Relaxed structures: Ia-3 La2O3(110) on F-43m GaN(110)

1 cell of La2O3(110) on 6 of GaN(110), with [1-1-1] along [1-1-4]; the film is strained by −2.8% and −2.8% in the plane and +3.1% along its normal. The learned potential PET-MAD placed the film on the substrate, for up to three pairs of terminations. DFT then relaxed up to 6 Å on each side of the interface, with the rest of the substrate held and the rest of the film rigid, and the same atoms of each slab alone.

The interface (72 Ga, 40 La, 72 N and 60 O atoms), relaxed in r2SCAN+rVV10:
244
Lattice="3.1795 8.993 0 -9.5386 0 0 0 0 51.84" pbc="T T F"
N -6.356 3.362 6.792
N -3.177 3.362 6.792
N 0.003 3.362 6.792
N -6.356 7.858 6.792
N -3.177 7.858 6.792
N 0.003 7.858 6.792
Ga -7.947 2.466 7.02
Ga -4.767 2.466 7.02
Ga -1.588 2.466 7.02
Ga -4.767 6.962 7.02
Ga -1.588 6.962 7.02
Ga 1.592 6.962 7.02
Ga -6.357 0.015 8.349
Ga -3.177 0.015 8.349
Ga 0.002 0.015 8.349
Ga -6.357 4.512 8.349
Ga -3.178 4.512 8.349
Ga 0.002 4.512 8.349
N -7.947 1.116 8.389
N -4.768 1.116 8.389
N -1.588 1.116 8.389
N -4.768 5.612 8.389
N -1.588 5.612 8.389
N 1.591 5.612 8.389
Ga -7.948 2.258 10.001
Ga -4.768 2.258 10.001
Ga -1.589 2.258 10.001
N -6.358 3.382 9.974
N -3.179 3.382 9.974
N 0.001 3.382 9.974
Ga -4.768 6.754 10.001
Ga -1.589 6.754 10.001
Ga 1.591 6.754 10.001
N -6.358 7.878 9.974
N -3.179 7.878 9.974
N 0.001 7.878 9.974
Ga -6.359 0 11.567
Ga -3.179 0 11.567
Ga 0 0 11.567
N -7.949 1.124 11.567
N -4.769 1.124 11.567
N -1.59 1.124 11.567
Ga -6.359 4.497 11.567
Ga -3.18 4.497 11.567
Ga 0 4.497 11.567
N -4.769 5.621 11.567
N -1.59 5.621 11.567
N 1.59 5.621 11.567
Ga -7.949 2.248 13.157
Ga -4.769 2.248 13.157
Ga -1.59 2.248 13.157
N -6.359 3.372 13.157
N -3.179 3.372 13.157
N 0 3.372 13.157
Ga -4.769 6.745 13.157
Ga -1.59 6.745 13.157
Ga 1.59 6.745 13.157
N -6.359 7.869 13.157
N -3.18 7.869 13.157
N 0 7.869 13.157
Ga -6.359 0 14.747
Ga -3.179 0 14.747
Ga 0 0 14.747
N -7.949 1.124 14.747
N -4.769 1.124 14.747
N -1.59 1.124 14.747
Ga -6.359 4.497 14.747
Ga -3.18 4.497 14.747
Ga 0 4.497 14.747
N -4.769 5.621 14.747
N -1.59 5.621 14.747
N 1.59 5.621 14.747
Ga -7.949 2.248 16.337
Ga -4.769 2.248 16.337
Ga -1.59 2.248 16.337
N -6.359 3.372 16.337
N -3.179 3.372 16.337
N 0 3.372 16.337
Ga -4.769 6.745 16.337
Ga -1.59 6.745 16.337
Ga 1.59 6.745 16.337
N -6.359 7.869 16.337
N -3.18 7.869 16.337
N 0 7.869 16.337
Ga -6.359 0 17.926
Ga -3.179 0 17.926
Ga 0 0 17.926
N -7.949 1.124 17.926
N -4.769 1.124 17.926
N -1.59 1.124 17.926
Ga -6.359 4.497 17.926
Ga -3.18 4.497 17.926
Ga 0 4.497 17.926
N -4.769 5.621 17.926
N -1.59 5.621 17.926
N 1.59 5.621 17.926
Ga -7.945 2.243 19.521
Ga -1.594 2.245 19.524
Ga -4.772 2.255 19.493
N -6.357 3.369 19.504
N -3.178 3.378 19.528
N -0.006 3.365 19.508
Ga -4.769 6.739 19.544
Ga -1.608 6.747 19.512
Ga 1.606 6.741 19.493
N 0.004 7.84 19.463
N -6.357 7.874 19.527
N -3.188 7.878 19.542
N -4.765 1.104 21.047
N 1.604 5.596 21.049
Ga -0.003 8.984 20.985
N -7.961 1.14 21.111
N -1.59 1.116 21.126
Ga -6.346 4.485 21.098
Ga -3.173 4.515 21.13
Ga -0.014 4.518 21.051
N -1.603 5.652 21.108
Ga -6.339 8.987 21.137
Ga -6.384 0.004 21.159
N -4.767 5.632 21.15
N 0.016 7.761 22.542
Ga -4.717 2.288 22.596
N -6.357 3.296 22.644
Ga 1.689 6.739 22.62
Ga -7.994 2.24 22.738
Ga -1.583 2.263 22.73
N -3.144 3.395 22.723
N -0.025 3.411 22.712
Ga -1.698 6.799 22.731
N -6.327 7.868 22.733
Ga -4.766 6.696 22.84
N -3.232 7.948 22.845
Ga -3.084 0.142 23.753
Ga -0.022 4.964 23.873
N -4.621 1.132 24.093
N 1.67 5.6 24.143
Ga -6.33 4.341 24.241
Ga -6.356 0.414 24.335
N -8.076 1.217 24.341
N -1.648 5.695 24.316
N -1.597 1.078 24.366
Ga -3.157 4.486 24.393
N -4.785 5.52 24.398
Ga -6.341 8.963 24.374
O -6.841 3.514 25.905
La -0.349 2.97 26.021
O -2.818 3.486 26.035
O -6.252 8.046 26.023
O -5.981 0.209 26.227
La -3.792 1.278 26.412
La -3.937 7.158 26.473
La -7.269 5.759 26.558
O 0.132 4.852 27.083
O -5.236 5.619 27.524
La -7.009 1.863 27.879
O 0.002 2.001 27.985
O 0.329 8.816 27.961
O -2.658 6.371 28.294
O -4.728 2.085 28.384
La -3.691 4.285 28.439
La 2.715 8.684 28.402
O -4.46 8.736 28.598
La -0.396 6.549 28.682
O 1.962 6.548 28.859
La -3.517 0.967 30.187
O -7.362 2.852 30.162
O -2.608 3.206 30.312
La -0.255 2.822 30.373
O -4.66 5.357 30.384
La -3.56 7.42 30.409
O -1.198 0.561 30.546
O 0.049 5.119 30.601
O -1.248 7.84 30.588
La -7.006 5.221 30.678
La -3.791 4.098 32.233
O -4.431 8.727 32.195
O -4.451 1.707 32.274
O 1.871 6.747 32.427
La -6.852 1.989 32.493
La -0.491 6.482 32.492
O -2.853 6.214 32.56
O 0.288 2.271 32.71
O -6.091 4.238 32.789
La 2.81 8.87 32.755
La -3.519 7.704 34.3
O -2.961 3.436 34.424
O 0.226 5.151 34.407
O -1.077 7.811 34.454
La -3.873 1.141 34.555
La -7.008 5.564 34.56
O -1.549 0.728 34.663
O -6.334 1.056 34.693
O -5.831 7.602 34.707
La -0.644 3.006 34.817
O -6.047 4.27 36.327
La -0.667 6.429 36.367
O -3.136 6.594 36.409
O 0.548 1.876 36.558
La -3.67 4.237 36.624
La 2.691 8.729 36.625
O 1.648 6.592 36.694
O -4.205 1.884 36.84
La -6.675 2.045 36.883
O -1.294 4.202 36.92
La -6.698 5.463 38.433
O -1.509 0.862 38.539
O -1.013 7.418 38.559
O -5.794 7.742 38.586
La -0.336 2.903 38.688
La -3.473 7.332 38.694
O -6.267 0.665 38.794
O -7.568 3.324 38.84
O -4.377 5.032 38.828
La -3.821 0.766 38.948
O -1.285 4.242 40.432
O 1.904 6.207 40.514
La 2.57 8.584 40.49
La -6.851 1.96 40.734
O -4.491 2.261 40.696
La -0.493 6.502 40.747
O 0.325 1.712 40.785
La -3.56 4.389 40.979
O -2.9 6.779 40.989
O 0.261 8.753 41.043
La -0.329 3.188 42.521
O -6.163 0.67 42.696
O -7.445 3.295 42.652
O -6.113 7.917 42.67
La -6.99 5.603 42.781
La -3.85 1.059 42.864
O 0.071 5.566 42.928
O -2.666 3.126 42.973
O -4.655 5.203 43.016
La -3.734 7.484 43.21
O 0.278 8.598 44.418
La -7.089 1.894 44.548
O -0.007 2.041 44.5
La 2.725 8.729 44.741
O -4.849 2.338 44.832
La -3.607 4.164 44.754
O -2.447 6.155 44.791
O 2.133 6.349 44.957
La -0.176 6.509 45.002
O -4.534 8.75 45.009

The strained slab of Ia-3 La2O3(110) alone (40 La and 60 O atoms), relaxed in r2SCAN+rVV10:
100
Lattice="3.1795 8.993 0 -9.5386 0 0 0 0 32" pbc="T T F"
La -0.394 3.2 6.565
O -6.042 0.405 6.673
O -7.639 3.3 6.719
O -6.305 7.843 6.67
La -3.911 0.981 6.843
La -7.183 5.605 6.778
O -2.659 2.87 6.883
O -0.116 5.347 6.974
La -4.029 7.423 7.033
O -4.981 5.255 7.117
La -7.091 1.845 8.425
O -0.052 2.055 8.537
O 0.2 8.671 8.455
La -3.716 4.167 8.702
O -2.746 6.331 8.723
O -4.744 1.983 8.768
La 2.583 8.659 8.77
O 2.028 6.294 8.998
O -4.59 8.596 9.033
La -0.44 6.456 9.06
La -3.61 0.903 10.611
O -7.422 2.808 10.68
O -2.692 3.144 10.746
O -4.768 5.264 10.693
La -0.368 2.739 10.847
La -3.618 7.3 10.842
O -1.309 0.453 10.988
O 0.004 5.059 10.964
O -1.31 7.744 11.007
La -7.081 5.15 11.087
La -3.879 4.013 12.646
O -4.519 8.642 12.608
O -4.539 1.622 12.687
O 1.783 6.662 12.84
La -6.94 1.905 12.906
La -0.579 6.398 12.906
O -2.941 6.13 12.973
O 0.2 2.186 13.123
O -6.179 4.154 13.203
La 2.722 8.785 13.168
La -3.607 7.62 14.713
O -3.049 3.352 14.837
O 0.138 5.066 14.821
O -1.165 7.727 14.867
La -3.961 1.056 14.969
La -7.096 5.48 14.974
O -1.637 0.644 15.077
O -6.422 0.971 15.106
O -5.919 7.517 15.12
La -0.732 2.921 15.23
O -6.135 4.185 16.74
La -0.755 6.344 16.78
O -3.224 6.51 16.822
O 0.461 1.792 16.971
La -3.758 4.152 17.038
La 2.603 8.645 17.038
O 1.56 6.508 17.108
O -4.293 1.799 17.254
La -6.763 1.96 17.297
O -1.382 4.118 17.333
La -6.786 5.379 18.846
O -1.597 0.778 18.952
O -1.101 7.333 18.972
O -5.882 7.657 18.999
La -0.423 2.819 19.101
La -3.561 7.247 19.108
O -6.354 0.58 19.207
O -4.465 4.947 19.241
O -7.656 3.239 19.254
La -3.909 0.681 19.361
O -1.373 4.157 20.846
O 1.817 6.122 20.927
La 2.482 8.5 20.904
La -6.938 1.875 21.147
O -4.579 2.176 21.11
O 0.237 1.627 21.198
La -0.581 6.417 21.16
La -3.648 4.304 21.392
O -2.988 6.694 21.402
O 0.173 8.668 21.456
La -0.416 3.104 22.935
O -6.25 0.586 23.11
O -7.532 3.211 23.066
O -6.201 7.832 23.083
La -7.078 5.519 23.194
La -3.938 0.975 23.277
O -0.017 5.481 23.341
O -2.754 3.041 23.386
O -4.743 5.119 23.429
La -3.822 7.4 23.623
O 0.19 8.513 24.832
O -0.095 1.956 24.913
La -7.177 1.81 24.962
O -4.937 2.253 25.245
La -3.695 4.079 25.168
O -2.535 6.07 25.204
La 2.637 8.645 25.154
O 2.045 6.264 25.371
La -0.264 6.424 25.416
O -4.622 8.665 25.422

The interface (72 Ga, 40 La, 72 N and 60 O atoms), relaxed in r2SCAN+rVV10:
244
Lattice="3.1795 8.993 0 -9.5386 0 0 0 0 51.84" pbc="T T F"
N -6.356 3.362 6.755
N -3.177 3.362 6.755
N 0.003 3.362 6.755
N -6.356 7.858 6.755
N -3.177 7.858 6.755
N 0.003 7.858 6.755
Ga -7.947 2.466 6.983
Ga -4.767 2.466 6.983
Ga -1.588 2.466 6.983
Ga -4.767 6.962 6.983
Ga -1.588 6.962 6.983
Ga 1.592 6.962 6.983
Ga -6.357 0.015 8.313
Ga -3.177 0.015 8.313
Ga 0.002 0.015 8.313
Ga -6.357 4.512 8.313
Ga -3.178 4.512 8.313
Ga 0.002 4.512 8.313
N -7.947 1.116 8.353
N -4.768 1.116 8.353
N -1.588 1.116 8.353
N -4.768 5.612 8.353
N -1.588 5.612 8.353
N 1.591 5.612 8.353
N -6.358 3.382 9.938
N -3.179 3.382 9.938
N 0.001 3.382 9.938
N -6.358 7.878 9.938
N -3.179 7.878 9.938
N 0.001 7.878 9.938
Ga -7.948 2.258 9.965
Ga -4.768 2.258 9.965
Ga -1.589 2.258 9.965
Ga -4.768 6.754 9.965
Ga -1.589 6.754 9.965
Ga 1.591 6.754 9.965
Ga -6.359 0 11.531
Ga -3.179 0 11.531
Ga 0 0 11.531
N -7.949 1.124 11.531
N -4.769 1.124 11.531
N -1.59 1.124 11.531
Ga -6.359 4.497 11.531
Ga -3.18 4.497 11.531
Ga 0 4.497 11.531
N -4.769 5.621 11.531
N -1.59 5.621 11.531
N 1.59 5.621 11.531
Ga -7.949 2.248 13.12
Ga -4.769 2.248 13.12
Ga -1.59 2.248 13.12
N -6.359 3.372 13.12
N -3.179 3.372 13.12
N 0 3.372 13.12
Ga -4.769 6.745 13.12
Ga -1.59 6.745 13.12
Ga 1.59 6.745 13.12
N -6.359 7.869 13.12
N -3.18 7.869 13.12
N 0 7.869 13.12
Ga -6.359 0 14.71
Ga -3.179 0 14.71
Ga 0 0 14.71
N -7.949 1.124 14.71
N -4.769 1.124 14.71
N -1.59 1.124 14.71
Ga -6.359 4.497 14.71
Ga -3.18 4.497 14.71
Ga 0 4.497 14.71
N -4.769 5.621 14.71
N -1.59 5.621 14.71
N 1.59 5.621 14.71
Ga -7.949 2.248 16.3
Ga -4.769 2.248 16.3
Ga -1.59 2.248 16.3
N -6.359 3.372 16.3
N -3.179 3.372 16.3
N 0 3.372 16.3
Ga -4.769 6.745 16.3
Ga -1.59 6.745 16.3
Ga 1.59 6.745 16.3
N -6.359 7.869 16.3
N -3.18 7.869 16.3
N 0 7.869 16.3
Ga -6.359 0 17.89
Ga -3.179 0 17.89
Ga 0 0 17.89
N -7.949 1.124 17.89
N -4.769 1.124 17.89
N -1.59 1.124 17.89
Ga -6.359 4.497 17.89
Ga -3.18 4.497 17.89
Ga 0 4.497 17.89
N -4.769 5.621 17.89
N -1.59 5.621 17.89
N 1.59 5.621 17.89
N 0.001 3.346 19.438
N -3.175 7.853 19.447
Ga -1.607 2.248 19.486
Ga -7.935 2.255 19.456
Ga -4.765 2.252 19.505
N -6.357 3.378 19.494
N -3.182 3.38 19.504
Ga -4.769 6.731 19.473
Ga -1.582 6.742 19.464
Ga 1.584 6.74 19.492
N -6.361 7.86 19.466
N 0 7.88 19.499
Ga -6.344 0.013 20.976
Ga -0.022 0.035 21.001
N -7.939 1.117 21.027
Ga -0.001 4.479 20.974
N -4.769 5.611 21.04
N -1.578 5.597 21.027
Ga -3.17 0.022 21.107
N -4.766 1.152 21.128
N -1.602 1.164 21.093
Ga -6.345 4.489 21.113
Ga -3.184 4.486 21.129
N 1.586 5.612 21.091
N -3.175 7.787 22.528
Ga -7.884 2.277 22.604
N 0.005 3.281 22.559
Ga -4.836 6.728 22.635
Ga -1.526 6.764 22.586
N -6.375 7.892 22.601
N -6.342 3.385 22.729
Ga 1.6 6.754 22.706
N 0.021 7.89 22.692
Ga -4.739 2.293 22.8
Ga -1.663 2.256 22.772
N -3.183 3.448 22.832
Ga -6.285 0.121 23.811
Ga 0.083 4.669 23.781
Ga 0.014 0.295 23.89
N -7.875 1.084 24.138
N -1.453 5.651 24.127
N -4.916 5.735 24.201
N -1.608 1.058 24.312
Ga -3.212 5.013 24.309
N 1.599 5.59 24.318
N -4.794 1.073 24.38
Ga -6.325 4.484 24.426
Ga -0.03 8.964 24.381
O 0.009 8.043 26.028
O -6.166 3.5 26.056
O -3.106 5.139 26.242
La 2.346 7.422 26.272
La -7.061 1.174 26.554
La -0.7 5.402 26.592
La -3.656 3.027 26.73
O -5.017 8.157 26.661
O -1.248 3.234 26.948
O 1.465 5.819 27.503
La -3.781 6.689 28.085
O -5.927 0.02 28.274
O -7.99 2.14 28.395
La -0.42 8.475 28.446
O 1.993 8.604 28.364
La -6.849 4.171 28.559
O -4.527 4.43 28.575
O -1.509 6.298 28.619
O -3.268 1.798 28.654
La -0.792 1.919 28.771
La -7.077 0.757 30.303
O -4.583 7.342 30.275
O 1.782 5.399 30.381
O -1.441 3.43 30.518
La 2.539 7.657 30.546
O -6.168 2.899 30.627
La -3.809 3.2 30.568
La -0.532 5.565 30.813
O 0.126 7.943 30.752
O 0.184 0.899 30.889
La -6.848 4.402 32.371
O -6.29 0.117 32.497
O -3.097 1.835 32.477
O -4.399 4.495 32.524
La -0.782 2.261 32.626
La -4.011 6.82 32.633
O -1.69 6.409 32.733
O 0.383 4.295 32.779
O -6.481 6.734 32.766
La -0.78 8.681 32.887
O 0.164 0.955 34.397
La -3.987 3.102 34.435
O -6.461 3.276 34.476
O 0.398 7.557 34.63
La -6.995 0.919 34.695
La -0.639 5.418 34.695
O -1.679 3.28 34.762
O -4.35 7.556 34.912
O -4.621 0.886 34.992
La 2.712 7.734 34.957
La -0.496 2.155 36.502
O -4.334 4.105 36.626
O -1.655 6.538 36.61
O 0.419 4.423 36.656
La -6.802 4.01 36.758
La -0.497 8.573 36.763
O -1.363 0.01 36.909
O -7.703 1.718 36.895
O -6.417 6.338 36.866
La -3.967 6.433 37.019
O -4.577 0.918 38.529
O -1.415 2.887 38.611
La -0.748 5.27 38.569
La -3.816 3.169 38.827
La 2.54 7.669 38.827
O -4.635 7.934 38.761
O 0.178 7.398 38.897
O -6.212 3.449 39.043
La -6.884 1.067 39.086
O -3.056 5.421 39.122
La -0.504 8.915 40.631
O 0.106 4.61 40.728
O -6.26 6.325 40.719
O -1.217 0.016 40.752
La -0.84 2.323 40.88
La -3.949 6.761 40.876
O -8.056 1.929 40.973
O -3.326 2.267 41.046
O -2.806 8.808 41.042
La -7.131 4.177 41.102
O -2.986 5.478 42.681
La 2.412 7.624 42.656
O -0.06 7.788 42.708
O -6.019 3.099 42.949
La -0.62 5.416 42.923
La -7.038 0.911 43.015
O -4.821 7.73 43
O -1.165 3.033 43.172
La -3.673 3.231 43.28
O 1.766 5.402 43.271
O -2.614 8.835 44.616
La -3.537 6.647 44.683
O 2.099 8.715 44.725
O -8.099 2.229 44.844
La -6.854 4.125 44.892
La -0.401 8.482 44.912
O -3.117 1.802 44.99
O -4.731 4.685 45.035
O -1.251 6.212 45.024
La -0.815 1.887 45.156

The strained slab of Ia-3 La2O3(110) alone (40 La and 60 O atoms), relaxed in r2SCAN+rVV10:
100
Lattice="3.1795 8.993 0 -9.5386 0 0 0 0 32" pbc="T T F"
O -2.935 5.383 6.528
La 2.252 7.601 6.572
O -0.06 7.769 6.577
La -7.04 0.95 6.835
O -5.816 2.804 6.75
La -0.66 5.411 6.789
O -5.024 7.942 6.822
La -3.576 3.257 7.011
O -1.138 3.127 7.072
O 1.765 5.545 7.173
La -3.717 6.64 8.365
O -7.995 1.997 8.603
O 1.998 8.56 8.633
O -2.811 8.918 8.577
La -6.805 4.05 8.707
La -0.467 8.51 8.767
O -3.212 1.836 8.916
O -4.497 4.465 8.868
O -1.347 6.206 8.881
La -0.797 1.935 9.04
O 1.791 5.374 10.532
La -7.104 0.733 10.592
O -4.579 7.343 10.598
La -3.81 3.171 10.841
O -1.439 3.414 10.789
La 2.556 7.62 10.829
O -6.172 2.873 10.883
O 0.149 7.923 11.05
O 0.162 0.887 11.146
La -0.509 5.546 11.082
La -6.846 4.378 12.639
O -3.095 1.811 12.745
O -6.288 0.093 12.765
O -4.397 4.471 12.792
La -0.78 2.237 12.894
La -4.01 6.796 12.901
O 0.385 4.271 13.047
O -1.688 6.384 13
O -6.479 6.71 13.034
La -0.778 8.656 13.155
O 0.166 0.93 14.665
La -3.985 3.078 14.703
O -6.459 3.252 14.744
O 0.4 7.532 14.897
La -6.993 0.894 14.963
O -1.677 3.256 15.03
La -0.637 5.394 14.962
O -4.348 7.532 15.18
La 2.714 7.71 15.225
O -4.619 0.862 15.259
La -0.494 2.131 16.77
O -4.332 4.08 16.894
O 0.421 4.398 16.924
O -1.653 6.514 16.877
La -6.801 3.986 17.025
La -0.495 8.548 17.03
O -6.415 6.314 17.133
O -7.701 1.693 17.163
O 1.818 8.979 17.177
La -3.965 6.409 17.287
O -4.575 0.893 18.797
La -0.746 5.246 18.837
O -1.413 2.862 18.879
O -4.633 7.909 19.028
La -3.814 3.145 19.094
La 2.542 7.644 19.095
O 0.18 7.373 19.164
O -6.21 3.425 19.31
La -6.882 1.042 19.353
O -3.054 5.397 19.39
La -0.502 8.89 20.899
O 0.107 4.585 20.996
O -6.258 6.3 20.987
O 1.964 8.984 21.019
La -0.838 2.299 21.148
La -3.947 6.737 21.143
O -8.054 1.904 21.24
O -3.324 2.242 21.314
O -2.804 8.784 21.31
La -7.129 4.153 21.37
O -2.984 5.453 22.948
La 2.414 7.6 22.924
O -0.058 7.764 22.976
O -6.017 3.075 23.216
La -0.619 5.391 23.191
La -7.036 0.887 23.282
O -4.819 7.705 23.267
O -1.164 3.009 23.439
La -3.671 3.206 23.548
O 1.768 5.377 23.538
O -2.612 8.811 24.884
La -3.535 6.622 24.951
O 2.101 8.69 24.993
O -8.097 2.205 25.112
La -6.852 4.101 25.159
La -0.399 8.458 25.18
O -3.115 1.777 25.258
O -4.729 4.66 25.303
O -1.249 6.187 25.292
La -0.813 1.862 25.423
